Relaxed surfaces of B2O3 (Cmc21)

Miller indices refer to the conventional cell with roughly a = 7.8 Å, b = 4.6 Å, c = 8.3 Å. A slab's termination, or an adsorbate's site, needn't be the most stable one. Unless it was free, the lattice is the bulk crystal's, which may come from another functional.

A (100) slab (24 B and 36 O atoms), relaxed in r2SCAN:
60
Lattice="4.6031 0 0 0 8.2978 0 0 0 24.2356" pbc="T T F"
O 2.566 0.83 6.443
O 1.232 2.799 6.448
O 2.037 4.979 6.443
O 3.371 6.947 6.448
B 2.157 1.99 7.022
B 1.23 4.051 7.039
B 2.446 6.139 7.022
B 3.373 8.2 7.039
O 4.1 0.165 8.18
O 2.696 2.408 8.222
O 0.503 4.314 8.18
O 1.907 6.557 8.222
B 2.346 2.087 9.512
B 0.891 4.134 9.494
B 2.257 6.236 9.512
B 3.712 8.283 9.494
O 2.355 0.616 9.81
O 2.248 4.765 9.81
O 1.034 2.692 9.881
O 3.569 6.841 9.881
O 0.056 0.615 10.508
O 3.335 2.695 10.472
O 4.547 4.764 10.508
O 1.269 6.844 10.472
B 0.036 2.08 10.834
B 3.193 4.142 10.831
B 4.567 6.229 10.834
B 1.41 8.291 10.831
O 1.857 0.221 12.118
O 0.403 2.394 12.118
O 2.746 4.37 12.118
O 4.2 6.542 12.118
B 0.036 2.08 13.402
B 3.193 4.142 13.405
B 4.567 6.229 13.402
B 1.41 8.291 13.405
O 0.056 0.615 13.727
O 4.547 4.764 13.727
O 3.335 2.695 13.764
O 1.269 6.844 13.764
O 2.355 0.616 14.426
O 1.034 2.692 14.355
O 2.248 4.765 14.426
O 3.569 6.841 14.355
B 2.346 2.087 14.723
B 0.891 4.134 14.741
B 2.257 6.236 14.723
B 3.712 8.283 14.741
O 2.696 2.408 16.014
O 1.907 6.557 16.014
O 4.1 0.165 16.056
O 0.503 4.314 16.056
B 2.157 1.99 17.213
B 1.23 4.051 17.196
B 2.446 6.139 17.213
B 3.373 8.2 17.196
O 2.566 0.83 17.792
O 1.232 2.799 17.787
O 2.037 4.979 17.792
O 3.371 6.947 17.787

A (010) slab (40 B and 60 O atoms), relaxed in r2SCAN with the first 40 atoms held:
100
Lattice="7.7805 0 0 0 8.2978 0 0 0 24.6737" pbc="T T F"
B 1.281 4.146 10.191
B 6.5 4.146 10.191
O 1.638 2.697 10.328
O 6.143 2.697 10.328
O 2.253 6.846 10.581
O 5.528 6.846 10.581
B 2.61 8.295 10.717
B 5.171 8.295 10.717
O 3.89 0.231 11.179
O 0 6.566 11.193
B 1.278 2.086 11.637
B 6.503 2.086 11.637
O 1.577 4.768 11.552
O 6.203 4.768 11.552
B 1.278 6.235 11.573
B 6.503 6.235 11.573
O 1.577 0.619 11.658
O 6.203 0.619 11.658
O 0 2.417 12.017
O 3.89 4.38 12.031
B 2.61 4.146 12.493
B 5.171 4.146 12.493
O 2.253 2.697 12.629
O 5.528 2.697 12.629
O 1.638 6.846 12.882
O 6.143 6.846 12.882
B 1.281 8.295 13.019
B 6.5 8.295 13.019
O 0 0.231 13.481
O 3.89 6.566 13.495
B 2.613 2.086 13.938
B 5.168 2.086 13.938
O 2.313 4.768 13.853
O 5.468 4.768 13.853
B 2.613 6.235 13.875
B 5.168 6.235 13.875
O 2.313 0.619 13.96
O 5.468 0.619 13.96
O 3.89 2.417 14.319
O 0 4.38 14.333
O 0 6.474 6.595
O 0 2.61 6.871
O 1.692 4.849 6.957
O 6.088 4.849 6.957
O 1.4 0.67 7.156
O 6.38 0.67 7.156
B 1.154 1.984 7.246
B 6.627 1.984 7.246
B 1.138 6.032 7.201
B 6.643 6.032 7.201
O 3.89 4.219 7.443
B 2.584 4.19 7.843
B 5.197 4.19 7.843
O 2.11 2.707 8.013
O 5.671 2.707 8.013
O 1.655 6.846 8.248
O 6.126 6.846 8.248
B 1.249 0.012 8.412
B 6.532 0.012 8.412
O 3.89 6.554 8.876
O 0 0.166 9.027
B 2.604 2.07 9.32
B 5.176 2.07 9.32
O 2.323 4.767 9.278
O 5.457 4.767 9.278
B 2.621 6.222 9.282
B 5.159 6.222 9.282
O 2.328 0.616 9.363
O 5.453 0.616 9.363
O 3.89 2.438 9.607
O 0 4.371 9.708
B 1.275 4.117 14.769
B 6.506 4.117 14.769
O 1.605 2.682 14.912
O 6.176 2.682 14.912
O 2.248 6.851 15.168
O 5.533 6.851 15.168
B 2.62 8.285 15.317
B 5.16 8.285 15.317
O 3.89 0.22 15.778
O 0 6.473 15.793
O 1.653 4.755 16.145
O 6.127 4.755 16.145
B 1.313 6.22 16.212
B 6.468 6.22 16.212
O 1.611 0.623 16.323
O 6.169 0.623 16.323
B 1.306 2.153 16.344
B 6.475 2.153 16.344
O 0 2.441 16.698
B 2.669 4.01 16.875
B 5.112 4.01 16.875
O 3.89 4.603 17.037
O 2.328 2.76 17.173
O 5.452 2.76 17.173
B 1.118 8.077 17.37
B 6.662 8.077 17.37
O 1.652 6.839 17.457
O 6.129 6.839 17.457
O 0 0.184 18.046

A (310) slab (40 B and 60 O atoms), relaxed in r2SCAN:
100
Lattice="7.9252 0 0 0 8.2978 0 0 0 26.3255" pbc="T T F"
O 0.223 2.805 6.571
O 0.872 4.995 6.966
B 7.812 4.049 7.068
O 1.362 0.843 7.264
B 0.705 1.998 7.551
O 6.597 4.3 7.669
B 0.919 6.149 7.682
O 2.016 6.948 7.679
B 1.716 8.205 8.192
O 7.755 6.563 8.418
O 3.826 2.707 8.836
O 0.518 2.413 8.852
B 6.264 4.083 8.982
O 6.158 2.709 9.416
B 3.633 3.904 9.394
O 4.843 4.796 9.36
O 1.708 0.144 9.541
O 4.935 0.65 9.559
B 4.719 2.01 9.734
B 7.369 6.241 9.695
B 7.444 2.095 9.756
O 5.991 6.831 9.947
O 7.299 0.637 10.022
O 2.537 4.383 10.01
O 7.203 4.775 9.979
B 4.847 6.06 10.019
B 0.671 0.007 10.444
B 5.877 0.084 10.399
O 3.81 6.499 10.708
O 0.336 6.858 10.711
O 4.474 2.46 11.084
O 7.813 2.712 11.108
B 7.503 4.146 11.348
B 2.224 4.156 11.364
O 2.191 2.717 11.717
O 0.911 4.784 11.747
O 5.752 0.155 11.791
O 1.017 0.638 11.802
B 3.534 2.107 12.005
B 3.422 6.241 12.036
B 0.765 6.254 12.017
B 0.843 2.098 12.057
O 6.474 4.391 12.249
O 3.387 0.635 12.281
O 3.254 4.785 12.292
O 2.1 6.874 12.312
B 2.056 0.025 12.721
B 4.716 8.294 12.673
O 7.766 6.574 12.971
O 4.383 6.856 12.967
O 0.542 2.425 13.354
O 3.924 2.707 13.359
B 6.252 4.174 13.605
B 3.591 4.145 13.652
O 5.053 0.636 14.033
O 6.207 2.725 14.013
O 4.92 4.784 14.044
O 1.833 0.242 14.077
B 4.885 2.092 14.29
B 7.542 2.105 14.308
B 7.464 6.247 14.268
B 4.773 6.256 14.32
O 2.556 4.304 14.534
O 7.29 4.787 14.524
O 7.396 0.635 14.578
O 6.117 6.866 14.608
B 6.083 0.007 14.962
B 0.804 8.295 14.977
O 3.833 6.609 15.241
O 0.494 6.861 15.218
O 4.497 2.351 15.618
O 0.047 2.709 15.614
B 2.43 4.233 15.927
B 7.636 4.156 15.882
O 5.771 0.234 16.316
O 1.104 0.626 16.346
B 3.46 1.911 16.306
O 1.008 4.786 16.304
O 2.316 2.682 16.378
B 0.939 2.092 16.63
B 0.863 6.244 16.57
B 3.588 6.159 16.591
O 6.599 4.293 16.785
O 3.372 4.799 16.767
O 2.149 6.858 16.91
B 4.674 8.053 16.931
O 3.464 0.647 16.966
B 2.043 8.232 17.344
O 7.789 6.562 17.474
O 4.481 6.856 17.49
O 0.552 2.414 17.907
B 6.591 4.056 18.133
B 7.388 2 18.644
O 6.291 2.799 18.647
O 1.71 0.151 18.657
B 7.602 6.147 18.775
O 6.945 4.992 19.062
B 0.495 8.198 19.257
O 7.436 0.846 19.36
O 0.159 6.954 19.754
